Relaxed structures from a DFT study of these cases:
- the B step (close-packed, with a triangular microfacet) on the N-ended (111) surface of TiN (Fm-3m); unreconstructed, one layer high, from the vicinal (553) surface with terraces 11.2 Å wide
- the (553) surface of TiN (Fm-3m); unreconstructed, vicinal to N-ended (111)

They can include metastable forms, forms that only their symmetry keeps from distorting, and reference structures, such as a clean host or a free molecule. Many lattices were held, and may come from another functional.

A slab (34 N and 31 Ti atoms), relaxed in PBEsol:
65
Lattice="2.9776 0 0 1.4888 11.4355 0 0 0 30.1" pbc="T T F"
N 1.489 9.6 6.196
N 1.489 0.851 6.699
Ti 1.489 7.942 7.092
Ti 2.978 10.445 7.114
N 2.978 3.435 7.251
Ti 2.978 1.549 7.67
N 1.489 6.061 7.798
Ti 1.489 4.079 8.224
N 2.978 8.497 8.272
N 1.489 11.011 8.746
Ti 2.978 6.505 9.086
N 1.489 2.126 9.28
Ti 1.489 9.107 9.621
N 2.978 4.624 9.842
Ti 1.489 0.204 10.079
N 1.489 7.168 10.446
Ti 2.978 2.739 10.625
N 2.978 9.708 10.959
Ti 1.489 5.238 11.237
N 2.978 0.784 11.445
Ti 2.978 7.762 11.796
N 1.489 3.287 12.015
Ti 1.489 10.293 12.309
N 2.978 5.813 12.605
Ti 1.489 1.347 12.817
N 1.489 8.341 13.156
Ti 2.978 3.864 13.385
N 2.978 10.854 13.679
Ti 1.489 6.383 13.966
N 2.978 1.928 14.212
Ti 2.978 8.913 14.512
N 1.489 4.448 14.767
Ti 0 0 15.05
N 2.978 6.987 15.333
Ti 1.489 2.522 15.588
N 1.489 9.507 15.888
Ti 2.978 5.053 16.134
N 1.489 0.582 16.421
Ti 1.489 7.572 16.715
N 2.978 3.094 16.944
Ti 2.978 10.088 17.283
N 1.489 5.623 17.495
Ti 2.978 1.143 17.791
N 2.978 8.148 18.085
Ti 1.489 3.673 18.304
N 1.489 10.651 18.655
Ti 2.978 6.197 18.863
N 1.489 1.728 19.141
Ti 1.489 8.696 19.475
N 2.978 4.268 19.654
Ti 2.978 11.232 20.021
N 1.489 6.811 20.258
Ti 2.978 2.328 20.479
N 2.978 9.309 20.82
Ti 1.489 4.931 21.014
N 2.978 0.424 21.354
N 1.489 2.939 21.828
Ti 2.978 7.357 21.876
N 2.978 5.375 22.302
Ti 1.489 9.887 22.43
N 1.489 8 22.849
Ti 1.489 0.99 22.986
Ti 2.978 3.493 23.008
N 2.978 10.585 23.401
N 2.978 1.835 23.904

A slab (25 N and 22 Ti atoms), relaxed in PBEsol:
47
Lattice="2.9776 0 0 1.4888 11.4355 0 0 0 25.2" pbc="T T F"
N 3.722 9.501 6.213
N 0.744 0.746 6.715
Ti 3.722 7.843 7.106
Ti 2.233 10.343 7.134
N 2.233 3.331 7.264
Ti 2.233 1.446 7.686
N 3.722 5.959 7.811
Ti 0.744 3.979 8.235
N 2.233 8.401 8.294
N 3.722 10.909 8.769
Ti 2.233 6.41 9.094
N 0.744 2.018 9.293
Ti 3.722 8.998 9.638
N 2.233 4.522 9.85
Ti 0.744 0.099 10.098
N 3.722 7.072 10.463
Ti 2.233 2.639 10.634
N 2.233 9.61 10.983
Ti 0.744 5.149 11.238
N 2.233 0.683 11.467
Ti 2.233 7.67 11.825
N 0.744 3.186 12.014
Ti 3.722 10.198 12.359
N 2.233 5.718 12.6
Ti 0.744 1.238 12.841
N 3.722 8.25 13.186
Ti 2.233 3.765 13.375
N 2.233 10.752 13.733
Ti 3.722 6.287 13.962
N 2.233 1.825 14.217
Ti 2.233 8.797 14.566
N 0.744 4.363 14.737
Ti 3.722 11.336 15.102
N 2.233 6.913 15.35
Ti 0.744 2.438 15.562
N 3.722 9.418 15.907
Ti 2.233 5.026 16.106
N 0.744 0.527 16.431
N 2.233 3.035 16.906
Ti 3.722 7.457 16.965
N 0.744 5.476 17.389
Ti 2.233 9.99 17.514
N 2.233 8.105 17.936
Ti 2.233 1.093 18.066
Ti 0.744 3.593 18.094
N 3.722 10.69 18.485
N 0.744 1.935 18.987

A slab (35 N and 30 Ti atoms), relaxed in PBEsol:
65
Lattice="2.9776 0 0 1.4888 11.4355 0 0 0 30.6" pbc="T T F"
N 3.722 8.261 5.962
N 2.233 10.801 6.732
Ti 2.233 8.783 6.829
N 2.233 2.014 7.266
Ti 2.233 0.077 7.586
N 0.744 4.629 7.807
Ti 0.744 2.71 8.172
N 2.233 7.257 8.368
Ti 2.233 5.293 8.738
N 3.722 9.731 8.888
N 0.744 0.813 9.351
Ti 3.722 7.819 9.446
N 2.233 3.365 9.857
Ti 2.233 10.352 10.039
N 3.722 5.903 10.396
Ti 2.233 1.452 10.604
N 2.233 8.421 10.959
Ti 0.744 3.975 11.161
N 3.722 10.939 11.471
Ti 2.233 6.481 11.754
N 0.744 2.026 11.991
Ti 3.722 9.003 12.323
N 2.233 4.547 12.545
Ti 0.744 0.09 12.843
N 3.722 7.069 13.116
Ti 2.233 2.611 13.357
N 2.233 9.595 13.673
Ti 0.744 5.131 13.91
N 2.233 0.682 14.207
Ti 2.233 7.651 14.472
N 0.744 3.198 14.744
Ti 3.722 10.174 15.026
N 2.233 5.718 15.3
Ti 0.744 1.262 15.574
N 3.722 8.237 15.856
Ti 2.233 3.785 16.128
N 2.233 10.754 16.393
Ti 3.722 6.304 16.69
N 2.233 1.841 16.927
Ti 2.233 8.824 17.243
N 0.744 4.366 17.484
Ti 3.722 11.345 17.757
N 2.233 6.889 18.055
Ti 0.744 2.432 18.277
N 3.722 9.41 18.609
Ti 2.233 4.954 18.846
N 0.744 0.496 19.129
Ti 3.722 7.46 19.439
N 2.233 3.014 19.641
Ti 2.233 9.984 19.996
N 0.744 5.533 20.204
Ti 2.233 1.083 20.561
N 2.233 8.07 20.743
Ti 0.744 3.617 21.154
N 3.722 10.623 21.249
N 0.744 1.705 21.712
Ti 2.233 6.142 21.862
N 2.233 4.179 22.232
Ti 3.722 8.726 22.428
N 3.722 6.807 22.793
Ti 2.233 11.358 23.014
N 2.233 9.422 23.334
Ti 2.233 2.653 23.771
N 2.233 0.634 23.868
N 0.744 3.174 24.638

A slab (26 N and 21 Ti atoms), relaxed in PBEsol:
47
Lattice="2.9776 0 0 1.4888 11.4355 0 0 0 25.7" pbc="T T F"
N 2.978 8.178 5.984
N 1.489 10.714 6.75
Ti 1.489 8.697 6.853
N 1.489 1.925 7.278
Ti 2.978 11.426 7.605
N 2.978 4.543 7.819
Ti 2.978 2.624 8.183
N 1.489 7.167 8.387
Ti 1.489 5.204 8.752
N 2.978 9.638 8.905
N 2.978 0.72 9.361
Ti 2.978 7.726 9.467
N 1.489 3.276 9.864
Ti 1.489 10.259 10.055
N 2.978 5.815 10.411
Ti 1.489 1.361 10.614
N 1.489 8.331 10.978
Ti 2.978 3.888 11.173
N 2.978 10.844 11.481
Ti 1.489 6.395 11.776
N 2.978 1.931 11.992
Ti 2.978 8.914 12.348
N 1.489 4.456 12.554
Ti 0 0 12.85
N 2.978 6.979 13.146
Ti 1.489 2.521 13.352
N 1.489 9.504 13.708
Ti 2.978 5.041 13.924
N 1.489 0.591 14.219
Ti 1.489 7.548 14.527
N 2.978 3.105 14.722
Ti 2.978 10.075 15.086
N 1.489 5.62 15.289
Ti 2.978 1.176 15.645
N 2.978 8.159 15.836
Ti 1.489 3.71 16.233
N 1.489 10.716 16.339
N 1.489 1.797 16.795
Ti 2.978 6.231 16.948
N 2.978 4.268 17.313
Ti 1.489 8.812 17.517
N 1.489 6.893 17.881
Ti 1.489 0.009 18.095
N 2.978 9.51 18.422
Ti 2.978 2.739 18.847
N 2.978 0.722 18.95
N 1.489 3.258 19.716
